Relaxed structures from a DFT study of the Frank partial of interstitial type in AlSb (F-43m)

They can include metastable forms and reference structures, such as a clean host or a free molecule. Learned potentials proposed many of the starting structures, and made any amorphous part.

A clean dipole's atoms and cell (156 Al and 156 Sb atoms), relaxed in r2SCAN:
312
Lattice="22.7369 -23.0893 -0.05 22.8556 23.0893 -0.0656 0 0 8.7394" pbc="T T T"
Sb 26.752 -14.691 -0.056
Sb 21.747 -11.074 -0.052
Al 29.594 7.659 -0.07
Al 24.479 11.08 -0.064
Al 29.34 -14.048 -0.036
Sb 29.359 -11.393 -0.02
Al 31.97 -10.845 -0.003
Al 24.295 -10.225 -0.037
Sb 31.948 -8.144 0.01
Sb 16.675 -7.711 -0.035
Sb 24.332 -7.555 -0.011
Al 34.529 -7.514 0.028
Al 26.914 -6.784 0.004
Al 19.193 -6.694 -0.022
Sb 26.969 -4.09 0.033
Sb 19.229 -3.999 0.01
Al 14.098 -3.18 -0.014
Al 21.798 -3.108 0.022
Sb 24.476 3.11 0.022
Sb 32.264 3.132 -0.006
Al 27.056 3.982 0.009
Al 19.26 4.066 0.045
Sb 27.062 6.682 -0.034
Sb 19.316 6.762 0.017
Al 21.897 7.552 -0.007
Al 14.272 8.068 0.048
Sb 21.929 10.227 -0.036
Sb 14.257 10.773 0.043
Al 16.85 11.388 -0.005
Sb 16.854 14.055 -0.031
Sb 34.519 -4.803 0.099
Al 29.562 -3.311 0.051
Sb 29.593 -0.57 0.135
Sb 21.864 -0.421 0.059
Al 24.44 0.42 0.066
Al 16.678 0.51 0.117
Sb 16.671 3.251 0.07
Al 11.696 4.697 0.1
Sb 11.691 7.425 0.065
Sb 14.121 -0.378 0.206
Al 32.171 0.287 0.244
Al 36.112 1.618 1.471
Sb 10.473 -1.437 1.925
Al 38.737 -1.257 1.912
Sb 38.706 1.337 1.872
Sb 22.94 -21.772 2.034
Al 20.507 -20.827 2.006
Al 10.354 -4.126 1.966
Sb 41.171 -2.2 1.96
Sb 35.928 4.209 1.999
Al 38.306 5.479 1.991
Al 33.259 8.196 2.03
Sb 33.338 10.895 2.041
Al 30.791 15.012 2.032
Al 25.697 18.176 2.042
Al 23.164 21.76 2.004
Sb 20.482 -18.171 2.063
Al 22.971 -17.269 2.079
Sb 15.441 -14.966 2.082
Sb 30.581 -15.023 2.131
Sb 22.982 -14.617 2.108
Al 17.911 -13.879 2.098
Al 25.515 -13.782 2.124
Sb 17.937 -11.205 2.122
Sb 25.548 -11.129 2.149
Al 12.873 -10.866 2.091
Al 20.456 -10.231 2.136
Sb 12.96 -8.166 2.078
Al 15.363 -6.859 2.137
Sb 7.961 -5.422 2.079
Sb 38.382 -5.405 2.066
Sb 2.763 -2.254 2.05
Al 7.8 -1.223 2.107
Sb 7.436 1.329 2.129
Al 4.995 2.237 2.103
Sb 5.199 4.858 2.142
Al 7.802 5.424 2.13
Sb 30.903 6.802 2.116
Sb 25.782 10.232 2.12
Al 20.651 11.119 2.148
Al 28.306 11.198 2.088
Sb 20.675 13.781 2.119
Sb 28.33 13.883 2.065
Al 23.213 14.615 2.091
Sb 23.201 17.272 2.063
Al 18.244 18.266 2.086
Sb 33.193 -11.883 2.184
Al 28.131 -10.427 2.167
Sb 35.751 -8.564 2.201
Sb 28.154 -7.749 2.189
Sb 20.49 -7.552 2.162
Al 30.748 -7.083 2.199
Al 23.048 -6.672 2.177
Sb 30.775 -4.359 2.229
Sb 15.382 -4.116 2.164
Sb 23.098 -3.991 2.205
Al 25.684 -3.169 2.22
Al 17.924 -3.109 2.193
Al 20.571 0.472 2.245
Sb 28.371 3.092 2.199
Sb 20.576 3.165 2.224
Al 23.165 3.991 2.207
Al 30.932 4.04 2.17
Al 15.349 4.205 2.246
Sb 23.198 6.674 2.176
Sb 15.443 6.955 2.228
Al 25.759 7.548 2.15
Al 18.034 7.692 2.2
Al 10.48 8.506 2.239
Sb 18.07 10.385 2.178
Al 13.042 11.827 2.231
Al 15.63 15.036 2.155
Al 33.361 -3.668 2.311
Sb 25.736 -0.476 2.259
Sb 18.015 -0.399 2.262
Al 28.313 0.376 2.301
Sb 12.743 3.381 2.277
Sb 33.326 -0.899 2.477
Al 12.69 0.408 2.595
Al 35.547 0.154 3.625
Sb 6.389 -2.18 4.128
Sb 37.334 -1.822 4.085
Sb 42.258 1.326 4.133
Al 39.806 2.23 4.073
Al 24.099 -20.833 4.202
Sb 11.733 -4.716 4.19
Al 37.143 -4.438 4.248
Al 3.92 -1.311 4.211
Al 42.334 -1.31 4.15
Sb 3.791 1.32 4.248
Al 34.528 4.754 4.204
Sb 39.652 4.84 4.175
Sb 34.566 7.466 4.204
Al 32.035 11.634 4.231
Al 26.998 14.657 4.247
Sb 26.96 17.307 4.224
Sb 22.054 20.847 4.218
Sb 24.19 -18.176 4.258
Al 19.261 -17.293 4.254
Al 26.703 -17.327 4.268
Sb 19.224 -14.651 4.283
Sb 26.753 -14.694 4.302
Al 14.103 -14.291 4.267
Al 29.347 -14.074 4.321
Al 21.734 -13.736 4.296
Sb 14.181 -11.606 4.274
Sb 29.362 -11.412 4.346
Sb 21.748 -11.076 4.32
Al 16.623 -10.401 4.303
Al 24.295 -10.225 4.336
Sb 9.261 -8.769 4.287
Sb 16.666 -7.693 4.325
Al 11.653 -7.43 4.26
Al 19.189 -6.69 4.346
Al 6.568 -4.789 4.253
Sb 27.063 6.682 4.337
Al 29.594 7.66 4.301
Sb 21.925 10.223 4.332
Sb 29.616 10.378 4.273
Al 24.476 11.075 4.304
Sb 24.484 13.741 4.275
Sb 16.858 14.059 4.338
Al 19.443 14.709 4.304
Sb 19.461 17.348 4.272
Al 21.981 18.187 4.25
Al 31.969 -10.847 4.37
Sb 31.947 -8.146 4.381
Sb 24.333 -7.556 4.361
Al 34.528 -7.517 4.399
Al 26.914 -6.78 4.375
Sb 26.969 -4.088 4.404
Sb 19.224 -3.995 4.377
Al 14.12 -3.275 4.386
Al 29.562 -3.31 4.42
Al 21.795 -3.106 4.39
Sb 21.855 -0.418 4.436
Al 24.436 0.42 4.439
Al 8.601 2.022 4.374
Sb 24.477 3.109 4.395
Sb 32.264 3.133 4.361
Sb 16.66 3.236 4.426
Al 27.057 3.982 4.381
Al 19.25 4.059 4.402
Sb 9.019 4.591 4.36
Al 11.694 4.705 4.432
Sb 19.312 6.756 4.383
Sb 11.707 7.435 4.424
Al 21.893 7.548 4.359
Al 14.283 8.079 4.41
Sb 14.262 10.782 4.409
Al 16.855 11.392 4.363
Sb 34.519 -4.805 4.469
Sb 29.591 -0.569 4.507
Al 16.726 0.488 4.456
Sb 14.233 -0.521 4.609
Al 32.169 0.288 4.614
Sb 10.918 0.787 4.741
Al 36.075 1.613 5.816
Sb 9.926 -1.562 6.077
Sb 38.669 1.332 6.245
Sb 41.143 -2.205 6.32
Al 38.713 -1.262 6.274
Sb 23.005 -21.768 6.408
Al 20.557 -20.834 6.379
Sb 20.495 -18.176 6.433
Al 22.982 -17.271 6.45
Sb 12.967 -8.179 6.445
Sb 38.376 -5.408 6.434
Al 10.346 -4.218 6.38
Al 7.343 -1.236 6.357
Sb 7.183 1.338 6.446
Sb 35.92 4.204 6.37
Al 38.299 5.48 6.36
Al 33.261 8.192 6.399
Sb 33.341 10.889 6.41
Sb 28.319 13.879 6.434
Al 30.776 15.012 6.403
Sb 23.218 17.284 6.433
Al 25.717 18.189 6.413
Al 23.246 21.76 6.396
Sb 15.435 -14.964 6.451
Sb 30.567 -15.007 6.524
Sb 22.989 -14.619 6.478
Al 17.906 -13.874 6.465
Al 25.523 -13.791 6.493
Sb 17.932 -11.2 6.487
Sb 25.551 -11.136 6.518
Al 12.876 -10.876 6.46
Al 28.134 -10.43 6.53
Al 20.453 -10.23 6.504
Sb 20.488 -7.551 6.529
Al 15.371 -6.881 6.525
Al 23.046 -6.671 6.545
Sb 7.922 -5.419 6.453
Sb 2.872 -2.236 6.459
Al 4.802 2.29 6.469
Al 30.935 4.039 6.54
Sb 5.165 4.888 6.517
Al 7.775 5.448 6.549
Sb 23.191 6.671 6.545
Sb 30.904 6.801 6.485
Al 25.754 7.545 6.52
Sb 25.777 10.23 6.489
Sb 18.091 10.416 6.548
Al 20.668 11.138 6.518
Al 28.302 11.195 6.458
Sb 20.688 13.798 6.489
Al 23.226 14.627 6.462
Al 15.626 15.031 6.524
Al 18.237 18.26 6.455
Sb 33.192 -11.896 6.553
Sb 35.748 -8.571 6.571
Sb 28.156 -7.75 6.556
Al 30.75 -7.08 6.568
Sb 30.779 -4.354 6.599
Sb 15.401 -4.147 6.569
Sb 23.096 -3.991 6.573
Al 25.683 -3.169 6.59
Al 17.927 -3.112 6.568
Sb 25.738 -0.477 6.628
Al 20.549 0.469 6.625
Sb 28.373 3.091 6.57
Sb 20.56 3.162 6.592
Al 23.154 3.987 6.576
Al 15.459 4.304 6.621
Sb 15.49 7.026 6.597
Al 18.071 7.733 6.57
Al 10.474 8.488 6.607
Al 13.039 11.818 6.601
Al 33.367 -3.664 6.68
Sb 17.982 -0.402 6.657
Al 28.312 0.376 6.671
Sb 12.879 3.588 6.664
Sb 33.345 -0.891 6.845
Al 12.886 0.795 6.762
Al 35.563 0.157 8.027
Sb 10.595 0.08 8.24
Al 39.807 2.235 8.424
Sb 37.345 -1.826 8.469
Al 42.312 -1.309 8.499
Sb 42.255 1.326 8.479
Sb 39.652 4.844 8.539
Al 24.113 -20.839 8.618
Sb 24.19 -18.18 8.638
Al 19.261 -17.29 8.616
Sb 19.223 -14.648 8.647
Al 14.102 -14.293 8.641
Sb 14.18 -11.607 8.649
Sb 9.262 -8.77 8.648
Al 11.659 -7.439 8.62
Sb 11.769 -4.725 8.564
Al 37.144 -4.441 8.621
Al 8.585 1.866 8.579
Al 34.527 4.752 8.577
Sb 34.565 7.465 8.576
Sb 29.616 10.377 8.641
Al 32.036 11.633 8.596
Sb 24.491 13.748 8.648
Al 27.005 14.669 8.622
Sb 19.457 17.345 8.64
Sb 26.97 17.323 8.599
Al 21.977 18.183 8.615
Sb 22.025 20.843 8.553
Al 26.698 -17.325 8.661
Al 21.733 -13.734 8.662
Al 16.626 -10.413 8.678
Al 6.576 -4.759 8.654
Sb 6.532 -2.133 8.688
Al 4.019 -1.318 8.666
Sb 3.808 1.31 8.687
Sb 9.04 4.454 8.689
Al 19.439 14.705 8.673

A clean dipole's atoms and cell (156 Al and 156 Sb atoms), relaxed in r2SCAN:
312
Lattice="22.7374 -23.09 -0.0502 22.855 23.09 -0.0656 0 0 8.7394" pbc="T T T"
Al 29.276 7.662 -0.068
Al 24.158 11.077 -0.065
Al 29.03 -14.073 -0.047
Sb 29.045 -11.411 -0.022
Sb 21.431 -11.074 -0.048
Al 31.652 -10.846 0.001
Al 23.978 -10.224 -0.032
Sb 31.63 -8.144 0.013
Sb 24.016 -7.554 -0.008
Al 34.211 -7.515 0.03
Al 26.597 -6.779 0.006
Al 18.872 -6.689 -0.022
Sb 26.652 -4.086 0.035
Sb 18.907 -3.994 0.009
Al 13.803 -3.274 0.017
Al 21.478 -3.104 0.022
Al 8.285 2.023 0.005
Sb 24.159 3.111 0.027
Sb 31.947 3.134 -0.007
Al 26.74 3.983 0.013
Al 18.933 4.061 0.034
Sb 8.702 4.593 -0.008
Sb 26.745 6.684 -0.032
Sb 18.994 6.758 0.015
Al 21.576 7.55 -0.01
Al 13.966 8.082 0.042
Sb 21.608 10.225 -0.036
Sb 13.945 10.784 0.041
Al 16.538 11.395 -0.006
Sb 16.541 14.061 -0.031
Sb 34.201 -4.803 0.1
Al 29.245 -3.309 0.052
Sb 29.275 -0.568 0.138
Sb 21.538 -0.417 0.068
Al 24.118 0.421 0.071
Al 16.409 0.49 0.087
Sb 16.342 3.237 0.058
Al 11.377 4.707 0.064
Sb 11.389 7.437 0.056
Sb 13.917 -0.52 0.241
Al 31.853 0.289 0.245
Sb 10.602 0.788 0.373
Al 35.763 1.616 1.452
Sb 9.61 -1.56 1.71
Al 38.397 -1.26 1.906
Sb 38.357 1.334 1.876
Al 43.094 2.256 1.946
Sb 22.687 -21.768 2.041
Al 40.657 -4.828 2.036
Al 10.029 -4.217 2.012
Sb 40.827 -2.203 1.952
Al 7.027 -1.235 1.989
Sb 35.604 4.207 2.001
Al 37.982 5.482 1.992
Al 32.943 8.194 2.031
Sb 33.024 10.891 2.042
Al 30.458 15.014 2.035
Al 25.4 18.191 2.044
Al 22.928 21.762 2.028
Sb 20.178 -18.175 2.065
Al 22.665 -17.271 2.082
Sb 15.119 -14.962 2.083
Sb 22.672 -14.618 2.11
Al 17.589 -13.873 2.097
Al 25.206 -13.791 2.125
Sb 17.615 -11.199 2.119
Sb 25.234 -11.135 2.149
Al 12.56 -10.875 2.092
Al 20.136 -10.228 2.136
Sb 12.65 -8.178 2.076
Sb 7.605 -5.418 2.085
Sb 38.059 -5.407 2.066
Sb 2.554 -2.235 2.091
Sb 6.866 1.34 2.077
Al 4.486 2.291 2.101
Sb 4.848 4.889 2.149
Sb 30.587 6.803 2.116
Sb 25.46 10.231 2.121
Al 20.351 11.14 2.15
Al 27.985 11.196 2.09
Sb 20.371 13.8 2.121
Sb 28.002 13.881 2.066
Al 22.909 14.629 2.094
Sb 22.901 17.286 2.065
Sb 30.25 -15.006 2.156
Sb 32.875 -11.895 2.185
Al 27.817 -10.429 2.162
Sb 35.431 -8.57 2.203
Sb 27.839 -7.749 2.187
Sb 20.171 -7.549 2.161
Al 30.432 -7.079 2.2
Al 15.054 -6.88 2.157
Al 22.729 -6.669 2.177
Sb 30.461 -4.354 2.23
Sb 15.084 -4.146 2.201
Sb 22.779 -3.989 2.205
Al 25.366 -3.168 2.221
Al 17.61 -3.111 2.199
Sb 28.056 3.093 2.201
Sb 20.243 3.163 2.224
Al 22.837 3.989 2.208
Al 30.618 4.041 2.171
Al 7.458 5.45 2.181
Sb 22.874 6.672 2.177
Sb 15.173 7.028 2.229
Al 25.437 7.547 2.152
Al 17.754 7.735 2.201
Al 10.157 8.49 2.239
Sb 17.774 10.418 2.179
Al 12.722 11.82 2.233
Al 15.308 15.033 2.156
Al 33.048 -3.664 2.312
Sb 25.421 -0.475 2.259
Sb 17.665 -0.4 2.289
Al 27.995 0.378 2.302
Al 20.232 0.47 2.256
Sb 12.562 3.59 2.296
Al 15.142 4.305 2.253
Al 12.568 0.797 2.393
Sb 33.024 -0.891 2.478
Al 35.243 0.158 3.653
Sb 10.278 0.083 3.873
Sb 37.026 -1.823 4.099
Al 41.995 -1.308 4.131
Sb 41.937 1.328 4.113
Al 39.489 2.236 4.057
Al 23.797 -20.838 4.249
Al 18.945 -17.289 4.248
Sb 11.452 -4.724 4.196
Al 8.268 1.868 4.212
Al 34.21 4.754 4.209
Sb 39.335 4.845 4.171
Sb 34.248 7.467 4.207
Al 36.64 8.799 4.207
Al 31.718 11.634 4.228
Sb 26.653 17.325 4.231
Al 21.66 18.185 4.246
Sb 21.708 20.845 4.185
Sb 23.873 -18.179 4.27
Al 26.381 -17.324 4.293
Sb 26.436 -14.69 4.316
Sb 18.906 -14.647 4.279
Al 29.024 -14.047 4.335
Al 21.417 -13.733 4.294
Sb 13.863 -11.606 4.281
Sb 21.431 -11.073 4.319
Al 16.309 -10.412 4.31
Al 23.979 -10.224 4.334
Sb 8.945 -8.769 4.28
Sb 16.359 -7.709 4.336
Al 11.342 -7.438 4.252
Al 18.877 -6.693 4.349
Al 6.259 -4.758 4.285
Al 36.827 -4.438 4.252
Sb 6.215 -2.131 4.32
Al 3.702 -1.316 4.298
Sb 3.492 1.312 4.319
Sb 8.723 4.456 4.321
Sb 26.745 6.684 4.337
Al 29.276 7.661 4.301
Sb 21.612 10.229 4.335
Sb 29.299 10.379 4.273
Al 24.162 11.082 4.307
Sb 24.174 13.75 4.28
Sb 16.537 14.057 4.34
Al 19.121 14.707 4.305
Al 26.688 14.671 4.254
Sb 19.14 17.347 4.272
Sb 29.043 -11.392 4.351
Al 31.654 -10.844 4.368
Sb 31.631 -8.143 4.381
Sb 24.015 -7.554 4.36
Al 34.212 -7.513 4.399
Al 26.597 -6.782 4.375
Sb 26.652 -4.088 4.404
Sb 18.912 -3.998 4.381
Al 29.245 -3.31 4.422
Al 13.781 -3.178 4.357
Al 21.481 -3.107 4.393
Sb 21.547 -0.419 4.43
Al 24.123 0.422 4.437
Sb 24.159 3.111 4.393
Sb 31.947 3.134 4.365
Sb 16.353 3.252 4.442
Al 26.739 3.984 4.38
Al 18.943 4.068 4.416
Sb 18.999 6.764 4.388
Sb 11.373 7.427 4.437
Al 21.58 7.554 4.364
Al 13.955 8.069 4.42
Sb 13.94 10.775 4.414
Al 16.533 11.39 4.366
Sb 34.202 -4.801 4.47
Sb 29.275 -0.568 4.506
Al 16.361 0.512 4.488
Al 11.379 4.699 4.471
Sb 13.803 -0.376 4.576
Al 31.853 0.288 4.615
Al 35.79 1.619 5.838
Sb 38.385 1.338 6.244
Al 10.036 -4.125 6.338
Sb 40.853 -2.198 6.331
Sb 10.156 -1.436 6.296
Al 38.418 -1.256 6.282
Al 43.047 2.264 6.312
Sb 22.625 -21.771 6.405
Sb 20.165 -18.169 6.434
Sb 12.643 -8.165 6.45
Sb 7.644 -5.421 6.45
Sb 38.065 -5.403 6.436
Al 40.664 -4.822 6.407
Sb 2.447 -2.252 6.422
Sb 35.61 4.21 6.371
Al 37.989 5.48 6.362
Al 32.941 8.198 6.401
Sb 33.021 10.897 6.412
Sb 28.013 13.885 6.436
Al 30.474 15.013 6.403
Sb 22.884 17.274 6.435
Al 25.38 18.178 6.413
Al 22.847 21.762 6.376
Al 22.655 -17.268 6.451
Sb 15.124 -14.965 6.453
Sb 30.264 -15.022 6.502
Sb 22.666 -14.615 6.479
Al 17.594 -13.878 6.469
Al 25.198 -13.781 6.495
Sb 17.62 -11.204 6.493
Sb 25.231 -11.127 6.52
Al 12.557 -10.865 6.463
Al 27.815 -10.426 6.538
Al 20.139 -10.23 6.507
Sb 20.173 -7.551 6.534
Al 15.046 -6.858 6.508
Al 22.731 -6.671 6.548
Sb 15.066 -4.115 6.535
Al 7.483 -1.222 6.479
Sb 7.119 1.33 6.5
Al 4.678 2.238 6.475
Al 30.616 4.042 6.541
Sb 4.882 4.859 6.513
Al 7.485 5.426 6.502
Sb 22.881 6.676 6.547
Sb 30.586 6.804 6.487
Al 25.442 7.55 6.521
Sb 25.465 10.234 6.491
Sb 17.753 10.387 6.549
Al 20.334 11.121 6.519
Al 27.989 11.2 6.459
Sb 20.358 13.783 6.49
Al 22.896 14.617 6.462
Al 15.312 15.038 6.526
Sb 32.877 -11.882 6.555
Sb 35.434 -8.563 6.572
Sb 27.838 -7.747 6.56
Al 30.432 -7.081 6.57
Sb 30.459 -4.357 6.6
Sb 22.781 -3.99 6.576
Al 25.367 -3.167 6.591
Al 17.608 -3.107 6.564
Sb 25.418 -0.475 6.63
Sb 17.698 -0.398 6.633
Al 20.255 0.474 6.616
Sb 28.054 3.093 6.57
Sb 20.259 3.167 6.595
Sb 12.425 3.382 6.648
Al 22.848 3.993 6.578
Al 15.032 4.207 6.618
Sb 15.126 6.957 6.6
Al 17.717 7.694 6.571
Al 10.162 8.508 6.61
Al 12.725 11.829 6.602
Al 33.045 -3.666 6.682
Al 27.995 0.378 6.672
Sb 33.012 -0.897 6.848
Al 12.374 0.409 6.966
Al 35.231 0.156 8.002
Al 39.491 2.232 8.442
Sb 6.073 -2.179 8.5
Sb 37.017 -1.821 8.457
Al 42.016 -1.309 8.521
Sb 41.942 1.327 8.502
Sb 39.335 4.842 8.546
Al 23.782 -20.832 8.574
Sb 23.874 -18.175 8.63
Al 18.945 -17.292 8.625
Al 26.386 -17.326 8.64
Sb 13.865 -11.605 8.646
Al 11.336 -7.429 8.632
Al 6.251 -4.788 8.624
Sb 11.415 -4.715 8.561
Al 36.826 -4.437 8.619
Al 3.603 -1.309 8.583
Sb 3.474 1.321 8.62
Al 34.211 4.755 8.576
Sb 34.249 7.468 8.575
Al 36.641 8.8 8.572
Sb 29.299 10.38 8.644
Al 31.718 11.636 8.602
Sb 24.167 13.743 8.646
Al 26.681 14.659 8.619
Sb 26.643 17.309 8.596
Sb 19.143 17.35 8.643
Al 21.664 18.189 8.621
Sb 21.736 20.85 8.59
Sb 18.908 -14.65 8.654
Sb 26.436 -14.693 8.673
Al 21.417 -13.735 8.667
Al 16.306 -10.399 8.674
Sb 8.944 -8.768 8.658
Sb 16.349 -7.692 8.696
Al 19.126 14.711 8.675

The stacking fault alone (7 Al and 7 Sb atoms), relaxed in r2SCAN:
14
Lattice="3.7843 0 2.1849 0 25.0058 0 0 0 4.3697" pbc="T T T"
Al 2.207 9.381 2.185
Sb 2.207 12.056 2.185
Al 2.207 20.088 2.185
Sb 2.207 22.776 2.185
Sb 3.469 1.336 4.37
Al 0.946 2.233 4.37
Sb 0.946 4.921 4.37
Al 3.469 5.815 4.37
Sb 3.469 8.489 4.37
Al 0.946 12.948 4.37
Sb 0.946 15.624 4.37
Al 3.469 16.516 4.37
Sb 3.469 19.19 4.37
Al 3.469 23.669 4.37
